Relaxed structures from a DFT study of interstitial H near the interface of amorphous HfO2 on amorphous InGaZn4O7

They can include metastable forms and reference structures, such as a clean host or a free molecule. Learned potentials proposed many of the starting structures, and made any amorphous part.

A periodic cell (Ga11HHf40In11O157Zn44, charge -1), relaxed in r2SCAN:
264
Lattice="11 0 0 0 11 0 0 0 26.5684" pbc="T T T"
O 4.383 8.601 0.152
O 10.942 7.102 0.559
O 2.944 6.463 0.679
In 1.464 2.497 0.854
O 6.772 8.952 0.916
O 9.713 9.483 0.872
Zn 7.346 7.094 1.121
Zn 0.154 10.766 1.064
O 6.176 5.538 1.323
Zn 5.905 1.778 1.431
O 1.278 4.46 1.484
Zn 2.864 8.35 1.481
O 1.863 9.948 1.489
O 5.172 10.964 1.53
In 7.988 10.496 1.591
O 10.859 1.556 2.03
Zn 4.433 6.012 1.984
Zn 3.327 0.045 2.157
Zn 10.168 7.919 2.183
O 7.806 1.429 2.318
O 2.63 1.847 2.478
Zn 5.542 9.119 2.515
O 5.411 3.23 2.582
O 8.91 4.118 2.678
Zn 6.934 4.36 2.702
Ga 9.303 2.353 2.781
O 8.43 7.248 2.783
O 4.241 7.787 2.894
Zn 1.48 5.17 3.222
O 3.461 5.404 3.611
O 0.128 6.509 3.648
O 7.055 9.944 3.575
Zn 0.992 1.837 3.721
In 3.745 3.205 3.74
O 10.274 9.175 3.896
O 3.996 10.577 4.007
In 9.052 5.714 4.127
Zn 5.799 0.233 4.367
O 1.728 3.521 4.44
O 9.974 1.877 4.516
Zn 8.227 8.713 4.487
O 7.105 4.881 4.623
Ga 3.617 7.016 4.643
O 2.204 8.353 4.571
Zn 10.165 10.938 4.721
Ga 0.417 7.96 4.762
O 5.041 2.047 5.019
O 1.276 0.289 5.091
Ga 2.755 10.026 5.176
Zn 6.38 3.352 5.457
O 8.296 7.204 5.669
O 5.075 7.371 5.709
Zn 1.067 4.709 5.914
O 10.064 4.971 5.86
Zn 9.577 3.077 6.105
Zn 6.548 6.134 6.121
O 8.913 10.37 6.088
O 2.425 6.1 6.24
O 6.03 10.833 6.359
Ga 1.191 1.363 6.634
O 0.116 7.948 6.568
O 7.786 2.403 6.702
Zn 5.393 8.974 6.742
Zn 4.687 1.285 6.754
O 5.354 4.482 6.843
Ga 7.71 0.486 6.926
O 0.482 3.017 6.905
O 3.328 9.49 6.884
In 9.471 6.601 7.34
O 2.86 1.122 7.369
Zn 10.256 9.598 7.381
Zn 3.745 5.313 7.507
Zn 1.994 7.685 7.552
O 0.067 0.373 7.705
O 7.629 5.542 7.947
O 6.366 8.326 8.338
In 6.591 3.638 8.384
O 5.229 1.998 8.481
Ga 2.706 10.484 8.463
O 7.713 0.25 8.735
Zn 0.669 3.899 8.694
O 10.767 5.61 8.684
O 9.438 8.431 8.737
O 3.461 6.942 8.829
O 1.436 9.165 8.794
O 2.615 4.172 8.876
Zn 3.37 2.408 9.232
Zn 4.663 8.358 9.436
Ga 0.281 0.97 9.451
Zn 5.78 0.566 9.632
In 6.749 6.415 9.646
O 4.221 10.259 9.598
O 2.093 0.822 9.822
O 10.734 2.645 9.825
In 7.728 9.334 9.793
O 5.263 4.898 9.874
O 7.415 3.118 10.3
In 10.967 8.98 10.318
Zn 8.287 1.375 10.412
In 3.248 5.557 10.446
Ga 10.367 5.946 10.425
O 10.143 10.933 10.392
O 8.566 6.305 10.753
O 6.083 8.014 10.844
O 0.644 7.137 11.014
O 4.122 2.179 11.062
O 6.929 10.993 11.095
Zn 5.614 3.52 11.377
In 3.36 0.032 11.526
O 8.989 8.929 11.501
Zn 8.319 4.433 11.644
O 10.368 4.611 11.721
Zn 10.73 2.693 11.786
H 6.736 5.048 11.861
O 1.607 9.838 11.921
O 2.281 4.635 12.101
O 3.738 6.944 12.055
Zn 2.095 7.997 12.179
O 9.079 1.619 12.3
Zn 9.443 10.676 12.256
Zn 2.747 2.698 12.41
Zn 8.34 7.419 12.501
Ga 5.19 7.993 12.549
O 4.728 9.78 12.598
Zn 6.401 10.824 12.95
O 0.995 1.868 12.974
Zn 0.54 5.477 13.08
O 5.074 3.988 13.279
O 6.591 7.153 13.425
O 3.692 0.97 13.46
O 8.302 4.101 13.66
Zn 3.455 5.104 13.678
Zn 6.557 5.146 13.74
Zn 1.067 10.896 13.688
O 6.545 1.645 13.811
O 1.397 7.146 13.768
Ga 8.283 2.283 13.877
O 9.56 6.689 13.862
O 10.22 10.003 13.895
Zn 10.746 8.149 14.331
O 7.158 9.648 14.315
O 2.903 3.206 14.436
Zn 4.085 10.283 14.607
Hf 4.79 2.273 14.685
O 10.954 4.327 14.666
O 4.51 8.21 14.731
O 2.188 9.739 14.886
Hf 1.091 2.699 15
O 9.328 1.552 15.213
Hf 9.25 5.27 15.319
Hf 2.581 7.726 15.416
Hf 8.745 10.353 15.383
O 3.08 5.763 15.487
Hf 6.511 7.846 15.517
O 0.971 0.853 15.61
O 7.219 5.88 15.551
O 4.758 0.678 16.016
O 5.047 3.733 16.12
O 8.471 8.346 16.103
O 0.636 7.962 16.157
O 8.197 3.796 16.305
O 7.534 0.482 16.564
O 10.232 10.008 16.654
O 1.798 3.303 16.838
Hf 1.297 10.269 16.864
O 5.395 6.575 17.028
O 5.872 9.107 17.017
O 9.79 6.027 17.137
Hf 8.72 2.087 17.249
Hf 3.357 4.614 17.159
O 2.892 8.762 17.197
Hf 6.576 4.729 17.363
Hf 10.085 8.025 17.465
Hf 5.833 0.069 17.66
O 1.929 0.678 18.098
O 10.243 3.51 18.099
Hf 4.469 7.925 18.188
O 10.139 1.031 18.321
O 7.217 2.845 18.357
O 2.97 6.224 18.358
Hf 0.896 2.288 18.531
O 4.877 4.29 18.546
O 0.324 9.369 18.656
O 7.663 5.814 18.763
O 8.736 8.645 18.927
O 7.474 0.262 19.028
O 4.715 9.874 18.976
O 5.068 1.483 19.223
O 2.308 3.787 19.238
Hf 9.551 5.109 19.189
O 0.268 6.817 19.335
Hf 9.34 10.591 19.571
O 5.607 7.408 19.845
Hf 4.182 3.222 20.103
Hf 1.83 5.661 20.103
Hf 7.192 1.971 20.322
Hf 7.639 7.659 20.293
O 8.628 3.625 20.4
Hf 1.05 8.759 20.387
O 0.619 1.983 20.538
O 2.378 10.297 20.578
Hf 4.34 10.956 20.567
O 2.72 7.554 20.667
O 10.926 4.656 20.755
O 8.967 1.104 20.861
O 8.964 6.387 20.954
O 5.886 3.391 21.136
O 10.859 10.327 21.064
O 3.318 1.652 21.205
O 3.564 4.992 21.217
O 8.331 9.497 21.299
O 6.145 0.5 21.445
Hf 9.994 2.727 21.578
Hf 4.671 7.351 21.683
Hf 1.57 0.701 21.855
O 4.693 9.42 21.902
O 10.938 7.966 22.076
O 6.693 7.959 22.168
O 1.387 5.914 22.338
Hf 10.206 5.874 22.479
O 7.848 2.513 22.695
O 5.734 5.86 22.661
Hf 6.581 10.012 22.717
Hf 9.867 9.85 22.854
O 10.825 1.13 22.964
O 1.723 3.233 22.97
Hf 6.533 4.045 22.99
O 1.627 9.706 23.02
O 10.288 3.918 23.219
Hf 2.943 4.659 23.161
O 3.558 7.258 23.384
O 8.265 5.464 23.457
Hf 1.529 7.694 23.466
O 4.613 3.462 23.648
O 8.265 10.864 23.574
O 2.351 0.975 23.801
O 8.82 8.246 23.793
Hf 7.093 7.055 24.105
O 5.711 0.58 24.25
Hf 0.526 2.45 24.498
O 10.951 6.704 24.49
O 6.043 8.872 24.515
Hf 7.748 1.489 24.664
O 10.765 9.657 24.745
Hf 4.053 1.862 24.864
Zn 9.126 4.125 24.913
O 2.453 5.651 24.884
O 7.169 3.559 24.994
Hf 1.828 10.411 25.018
O 9.533 2.077 25.127
O 5.583 6.097 25.27
O 2.133 8.39 25.294
Hf 3.895 7.144 25.493
O 2.384 2.894 25.596
Hf 9.838 8.079 25.649
O 3.651 0.005 25.782
O 10.972 4.092 25.752
O 8.178 6.978 25.919
O 0.805 0.862 26.062
Hf 5.552 10.165 26.074
O 7.276 0.375 26.33
Zn 5.894 4.384 26.283
O 5.091 2.588 26.393
Hf 1.081 5.628 26.418

A periodic cell (Ga11HHf40In11O157Zn44, charge -1), relaxed in r2SCAN:
264
Lattice="11 0 0 0 11 0 0 0 26.5684" pbc="T T T"
O 4.383 8.587 0.148
O 10.945 7.093 0.555
O 2.941 6.451 0.682
In 1.47 2.487 0.846
O 6.769 8.939 0.915
O 9.713 9.472 0.867
Zn 7.35 7.081 1.116
Zn 0.148 10.759 1.055
O 6.179 5.522 1.314
Zn 5.914 1.763 1.43
O 1.867 9.937 1.442
O 1.28 4.447 1.479
Zn 2.866 8.336 1.483
O 5.175 10.951 1.523
In 7.989 10.481 1.589
O 10.868 1.544 2.017
Zn 4.439 5.996 1.978
Zn 3.325 0.03 2.136
Zn 10.177 7.91 2.18
O 7.818 1.419 2.3
O 2.635 1.831 2.466
Zn 5.542 9.108 2.517
O 5.426 3.209 2.588
O 8.917 4.103 2.673
Zn 6.943 4.349 2.692
Ga 9.314 2.338 2.774
O 8.439 7.234 2.765
O 4.245 7.769 2.887
Zn 1.487 5.154 3.218
O 3.469 5.381 3.599
O 0.134 6.488 3.649
O 7.053 9.939 3.571
Zn 0.999 1.818 3.717
In 3.749 3.183 3.732
O 10.298 9.16 3.882
O 3.984 10.549 3.985
In 9.06 5.699 4.118
Zn 5.773 0.207 4.377
O 1.734 3.501 4.429
O 9.997 1.856 4.501
Zn 8.237 8.71 4.467
O 7.101 4.88 4.61
Ga 3.618 6.993 4.633
O 2.208 8.332 4.557
Zn 10.188 10.921 4.705
Ga 0.423 7.938 4.764
O 5.026 2.029 5.025
O 1.289 0.277 5.098
Ga 2.754 10.005 5.169
Zn 6.386 3.333 5.424
O 8.338 7.2 5.63
O 5.072 7.343 5.707
Zn 1.067 4.673 5.899
O 10.068 4.938 5.857
Zn 9.588 3.038 6.107
Zn 6.567 6.136 6.104
O 8.924 10.34 6.058
O 2.424 6.066 6.21
O 5.993 10.798 6.356
O 7.785 2.338 6.601
O 0.134 7.936 6.574
Ga 1.219 1.337 6.653
Zn 4.723 1.315 6.791
Zn 5.34 8.93 6.799
Ga 7.69 0.439 6.871
O 0.492 2.987 6.917
O 5.393 4.421 6.87
O 3.299 9.453 6.882
In 9.488 6.58 7.316
O 2.892 1.102 7.386
Zn 3.776 5.285 7.449
Zn 10.232 9.576 7.367
Zn 2.027 7.644 7.553
O 0.113 0.317 7.723
O 7.611 5.618 7.87
In 6.712 3.611 8.351
O 6.296 8.31 8.383
O 5.266 2.011 8.54
Ga 2.731 10.418 8.479
O 7.676 0.167 8.674
Zn 0.712 3.947 8.678
O 10.728 5.605 8.722
O 9.41 8.404 8.729
O 3.535 6.867 8.753
O 2.682 4.17 8.851
O 1.487 9.071 8.861
Zn 3.349 2.369 9.205
Ga 0.339 0.938 9.464
Zn 5.808 0.493 9.577
In 6.734 6.46 9.566
Zn 4.595 8.293 9.633
O 4.259 10.222 9.62
O 8.201 3.18 9.693
O 2.142 0.713 9.809
In 7.709 9.324 9.799
O 0.113 2.645 9.921
O 5.405 4.877 10.074
Zn 8.332 1.38 10.294
In 10.919 8.962 10.29
In 3.331 5.527 10.42
O 10.11 10.952 10.357
Ga 10.259 5.888 10.458
O 8.41 6.096 10.85
O 6.233 8.043 10.9
O 6.991 0.063 11.085
O 3.965 2.225 11.086
O 0.481 7.128 11.088
In 3.349 0.045 11.539
Zn 5.462 3.417 11.503
Zn 8.298 4.162 11.473
O 8.993 8.896 11.488
O 3.746 7.311 11.587
H 6.973 3.041 11.729
Zn 10.725 2.671 11.805
O 10.386 4.578 11.751
O 1.57 9.892 11.954
Zn 2.032 8.024 12.093
O 2.374 4.76 12.161
Zn 9.399 10.68 12.222
O 9.072 1.636 12.301
Zn 2.646 2.752 12.424
Zn 8.292 7.378 12.476
Ga 5.191 8.036 12.547
O 4.773 9.841 12.597
Zn 6.424 10.887 12.933
O 0.976 1.875 13.033
Zn 0.534 5.525 13.041
O 5.05 4.096 13.346
O 6.536 7.055 13.397
O 3.714 0.995 13.472
O 8.245 4.183 13.596
O 1.435 7.18 13.729
Zn 1.041 10.907 13.695
Ga 8.26 2.347 13.85
O 6.544 1.644 13.917
Zn 3.396 5.04 13.851
Zn 6.528 5.118 13.914
O 9.543 6.726 13.868
O 10.192 10.029 13.875
Zn 10.745 8.178 14.276
O 7.142 9.625 14.28
O 2.869 3.188 14.459
O 4.482 8.174 14.63
Zn 4.08 10.307 14.581
Hf 4.772 2.265 14.726
O 10.945 4.358 14.659
O 2.195 9.786 14.91
Hf 1.043 2.71 15.035
O 9.312 1.603 15.193
Hf 9.256 5.298 15.309
Hf 2.558 7.755 15.399
Hf 8.722 10.37 15.359
Hf 6.492 7.865 15.495
O 0.924 0.868 15.646
O 3.002 5.786 15.58
O 7.233 5.925 15.608
O 4.728 0.696 16.048
O 5.015 3.763 16.142
O 0.608 7.992 16.114
O 8.436 8.377 16.1
O 8.178 3.814 16.275
O 7.526 0.487 16.559
O 10.201 10.031 16.638
O 1.789 3.307 16.858
Hf 1.276 10.281 16.871
O 5.361 6.576 17.02
O 5.822 9.116 16.967
O 9.79 6.048 17.131
Hf 8.72 2.103 17.222
Hf 3.341 4.623 17.232
O 2.872 8.747 17.196
Hf 6.57 4.734 17.38
Hf 10.051 8.051 17.432
Hf 5.827 0.07 17.665
O 1.921 0.676 18.113
O 10.235 3.522 18.078
Hf 4.452 7.916 18.189
O 10.124 1.042 18.317
O 7.213 2.843 18.338
O 2.983 6.238 18.431
Hf 0.883 2.284 18.536
O 4.886 4.293 18.581
O 0.297 9.367 18.64
O 7.661 5.812 18.767
O 8.723 8.637 18.919
O 7.461 0.247 19.028
O 4.722 9.864 18.972
O 5.064 1.477 19.224
O 2.313 3.789 19.242
Hf 9.554 5.112 19.192
O 0.281 6.817 19.365
Hf 9.332 10.585 19.565
O 5.6 7.404 19.845
Hf 4.181 3.211 20.126
Hf 1.82 5.651 20.15
Hf 7.19 1.962 20.311
Hf 7.635 7.654 20.298
O 8.629 3.615 20.384
Hf 1.032 8.741 20.376
O 0.613 1.976 20.538
O 2.372 10.281 20.572
Hf 4.333 10.941 20.568
O 2.693 7.548 20.736
O 10.92 4.645 20.756
O 8.961 1.095 20.854
O 8.959 6.38 20.959
O 5.891 3.376 21.141
O 10.853 10.314 21.055
O 3.317 1.636 21.209
O 3.567 4.975 21.242
O 8.329 9.488 21.292
O 6.141 0.493 21.441
Hf 9.985 2.719 21.58
Hf 4.672 7.336 21.688
Hf 1.565 0.687 21.855
O 4.689 9.41 21.902
O 10.94 7.953 22.07
O 6.691 7.955 22.169
O 1.381 5.882 22.354
Hf 10.197 5.871 22.496
O 7.861 2.508 22.692
O 5.753 5.849 22.654
Hf 6.58 10.008 22.715
Hf 9.873 9.836 22.853
O 10.819 1.115 22.96
O 1.718 3.203 22.958
Hf 6.538 4.033 22.995
O 1.612 9.699 23.02
O 10.289 3.908 23.219
Hf 2.936 4.627 23.179
O 3.572 7.239 23.393
Hf 1.545 7.683 23.447
O 8.269 5.45 23.467
O 4.617 3.446 23.648
O 8.268 10.85 23.569
O 2.352 0.954 23.801
O 8.831 8.225 23.78
Hf 7.094 7.047 24.104
O 5.716 0.567 24.242
Hf 0.524 2.432 24.496
O 10.96 6.699 24.483
O 6.053 8.863 24.513
Hf 7.752 1.472 24.663
O 10.758 9.657 24.751
Hf 4.055 1.843 24.863
Zn 9.129 4.108 24.918
O 2.458 5.63 24.891
O 7.171 3.54 24.995
Hf 1.827 10.394 25.024
O 9.534 2.062 25.129
O 5.587 6.082 25.265
O 2.134 8.372 25.28
Hf 3.896 7.126 25.497
O 2.388 2.885 25.581
Hf 9.844 8.07 25.645
O 10.975 4.078 25.748
O 3.656 10.991 25.778
O 8.181 6.974 25.913
O 0.808 0.857 26.056
Hf 5.555 10.149 26.074
O 7.279 0.358 26.324
Zn 5.894 4.367 26.28
O 5.089 2.572 26.393
Hf 1.081 5.616 26.417

A periodic cell (Ga11HHf40In11O157Zn44, net moment 1 μB), relaxed in r2SCAN:
264
Lattice="11 0 0 0 11 0 0 0 26.5684" pbc="T T T"
O 4.386 8.612 0.149
O 10.945 7.111 0.55
O 2.947 6.476 0.668
In 1.454 2.507 0.848
O 6.775 8.967 0.912
O 9.715 9.491 0.866
Zn 7.339 7.105 1.109
Zn 0.156 10.776 1.054
O 6.173 5.547 1.314
Zn 5.899 1.791 1.424
O 1.281 4.473 1.478
Zn 2.856 8.363 1.456
O 1.859 9.96 1.502
O 5.164 10.977 1.523
In 7.991 10.512 1.579
O 10.85 1.566 2.028
Zn 4.427 6.02 1.971
Zn 3.323 0.06 2.16
Zn 10.167 7.926 2.172
O 7.796 1.442 2.31
O 2.618 1.859 2.478
Zn 5.538 9.143 2.499
O 5.396 3.242 2.574
O 8.898 4.127 2.677
Zn 6.922 4.367 2.694
Ga 9.295 2.362 2.775
O 8.424 7.259 2.78
O 4.241 7.805 2.882
Zn 1.472 5.185 3.216
O 3.452 5.426 3.613
O 0.116 6.52 3.649
O 7.046 9.961 3.575
Zn 0.982 1.846 3.719
In 3.732 3.219 3.731
O 10.254 9.185 3.904
O 3.99 10.595 4.017
In 9.045 5.716 4.118
Zn 5.794 0.245 4.377
O 1.717 3.534 4.438
Zn 8.208 8.692 4.439
O 9.956 1.888 4.517
O 7.09 4.894 4.618
Ga 3.622 7.056 4.606
O 2.191 8.365 4.575
Zn 10.137 10.949 4.718
Ga 0.402 7.971 4.762
O 5.033 2.073 5.025
O 1.264 0.304 5.099
Ga 2.738 10.043 5.172
Zn 6.367 3.376 5.47
O 8.276 7.212 5.666
O 5.051 7.397 5.716
Zn 1.051 4.706 5.908
O 10.051 4.978 5.861
Zn 9.564 3.084 6.102
Zn 6.53 6.159 6.091
O 8.9 10.41 6.111
O 2.382 6.11 6.262
O 6.016 10.863 6.386
Ga 1.176 1.364 6.646
O 0.09 7.958 6.57
O 7.771 2.441 6.73
Zn 5.369 9.002 6.744
Zn 4.668 1.315 6.755
Ga 7.697 0.524 6.938
O 0.464 3.015 6.917
O 5.352 4.526 6.867
O 3.301 9.508 6.886
In 9.469 6.598 7.322
O 2.85 1.145 7.396
Zn 10.206 9.588 7.375
Zn 3.715 5.325 7.476
Zn 1.992 7.683 7.545
O 0.09 0.329 7.725
O 7.631 5.554 7.966
In 6.581 3.682 8.407
O 6.354 8.37 8.351
O 5.23 2.043 8.483
Ga 2.669 10.478 8.467
Zn 0.66 3.921 8.698
O 10.704 5.607 8.722
O 7.729 0.298 8.755
O 3.493 6.925 8.839
O 9.41 8.419 8.762
O 1.454 9.115 8.827
O 2.62 4.172 8.875
Zn 3.321 2.382 9.205
Ga 0.252 0.958 9.457
Zn 4.641 8.373 9.456
Zn 5.738 0.572 9.594
In 6.743 6.484 9.606
O 4.202 10.268 9.59
O 2.057 0.799 9.832
O 10.706 2.639 9.799
In 7.71 9.368 9.807
O 5.347 4.923 10.017
In 10.961 8.97 10.321
Zn 8.25 1.392 10.427
O 7.361 3.159 10.388
In 3.295 5.535 10.445
O 10.141 10.912 10.439
Ga 10.294 5.951 10.456
O 8.442 6.143 10.869
O 6.062 8.021 10.863
O 4.088 2.121 11.034
O 6.869 0.026 11.07
O 0.549 7.14 11.078
Zn 5.578 3.389 11.363
In 3.357 0.007 11.528
O 8.941 8.899 11.51
Zn 8.435 4.277 11.629
O 10.427 4.593 11.714
Zn 10.825 2.689 11.751
O 1.623 9.811 11.919
O 2.286 4.615 12.066
O 3.723 6.918 12.079
O 9.107 1.745 12.231
Zn 2.079 7.971 12.184
Zn 9.44 10.69 12.264
Zn 2.752 2.688 12.389
Zn 8.317 7.388 12.536
Ga 5.179 7.959 12.59
O 4.754 9.766 12.6
Zn 6.416 10.779 12.94
O 1.026 1.838 12.958
Zn 0.553 5.471 13.078
O 5.122 4.046 13.157
H 8.133 10.951 13.282
O 6.568 7.036 13.417
O 3.694 0.944 13.458
O 8.175 4.141 13.556
Zn 3.466 5.138 13.617
Zn 1.093 10.87 13.683
O 6.516 1.68 13.752
Ga 8.266 2.304 13.847
O 1.407 7.12 13.783
O 9.564 6.662 13.867
O 10.278 9.954 13.87
Zn 6.474 5.099 13.964
Zn 10.759 8.117 14.322
O 2.939 3.22 14.383
O 7.004 9.575 14.399
O 10.923 4.278 14.632
Zn 4.102 10.261 14.61
Hf 4.789 2.244 14.675
O 4.501 8.173 14.709
O 2.21 9.725 14.893
Hf 1.124 2.697 14.976
O 9.317 1.545 15.155
Hf 9.269 5.264 15.339
Hf 8.721 10.331 15.312
O 3.087 5.749 15.446
Hf 2.576 7.711 15.443
O 0.978 0.854 15.579
O 7.245 5.88 15.619
Hf 6.464 7.815 15.559
O 4.773 0.685 16.008
O 5.088 3.762 16.038
O 8.461 8.338 16.065
O 8.198 3.753 16.222
O 0.633 7.972 16.157
O 7.537 0.455 16.52
O 10.205 10.025 16.6
O 1.829 3.3 16.804
Hf 1.283 10.276 16.85
O 5.346 6.556 17.026
O 5.861 9.08 17.038
Hf 3.379 4.623 17.125
O 9.811 6.038 17.119
Hf 8.731 2.053 17.203
O 2.883 8.767 17.211
Hf 6.593 4.691 17.375
Hf 10.052 8.053 17.433
Hf 5.845 0.056 17.663
O 1.925 0.687 18.071
O 10.25 3.517 18.052
Hf 4.443 7.91 18.221
O 10.146 1.034 18.294
O 7.236 2.836 18.312
O 2.96 6.213 18.319
Hf 0.899 2.299 18.515
O 4.88 4.251 18.504
O 0.282 9.398 18.637
O 7.674 5.783 18.729
O 8.718 8.652 18.901
O 7.488 0.267 18.993
O 4.717 9.873 18.973
O 5.082 1.477 19.208
O 2.309 3.786 19.221
Hf 9.555 5.096 19.179
O 0.298 6.848 19.346
Hf 9.358 10.589 19.555
O 5.632 7.405 19.842
Hf 4.179 3.216 20.093
Hf 1.84 5.66 20.09
Hf 7.198 1.968 20.302
Hf 7.652 7.685 20.306
O 8.639 3.617 20.364
Hf 1.05 8.746 20.354
O 0.619 1.983 20.518
O 2.761 7.566 20.598
O 2.379 10.294 20.552
Hf 4.34 10.957 20.559
O 10.934 4.658 20.734
O 8.972 1.101 20.839
O 8.97 6.389 20.93
O 10.87 10.325 21.048
O 5.894 3.396 21.107
O 3.318 1.654 21.187
O 3.576 4.994 21.191
O 8.347 9.498 21.279
O 6.155 0.502 21.426
Hf 9.996 2.724 21.567
Hf 4.68 7.367 21.675
Hf 1.569 0.692 21.834
O 4.69 9.433 21.901
O 10.945 7.978 22.062
O 6.696 7.98 22.17
O 1.402 5.938 22.309
Hf 10.216 5.881 22.461
O 5.739 5.87 22.647
O 7.86 2.524 22.668
Hf 6.571 10.035 22.728
Hf 9.87 9.857 22.84
O 10.83 1.141 22.943
O 1.741 3.267 22.971
Hf 6.542 4.054 22.968
O 1.64 9.717 23.008
Hf 2.966 4.687 23.148
O 10.298 3.928 23.199
O 8.273 5.477 23.436
O 3.555 7.262 23.364
Hf 1.526 7.708 23.463
O 4.625 3.471 23.63
O 8.27 10.876 23.557
O 2.345 0.994 23.785
O 8.822 8.259 23.784
Hf 7.099 7.063 24.098
O 5.718 0.577 24.228
Hf 0.542 2.462 24.481
O 10.953 6.71 24.476
O 6.034 8.873 24.514
Hf 7.756 1.501 24.654
O 10.775 9.66 24.729
Hf 4.052 1.879 24.852
Zn 9.138 4.133 24.894
O 2.458 5.666 24.874
O 7.178 3.57 24.97
Hf 1.832 10.426 25.003
O 9.542 2.086 25.105
O 5.586 6.105 25.259
O 2.142 8.406 25.285
Hf 3.903 7.16 25.48
O 2.394 2.898 25.597
Hf 9.842 8.089 25.638
O 10.983 4.096 25.74
O 3.656 0.018 25.763
O 8.181 6.989 25.911
O 0.807 0.871 26.054
Hf 5.552 10.177 26.066
O 7.279 0.384 26.316
Zn 5.903 4.393 26.265
O 5.109 2.593 26.373
Hf 1.086 5.636 26.408
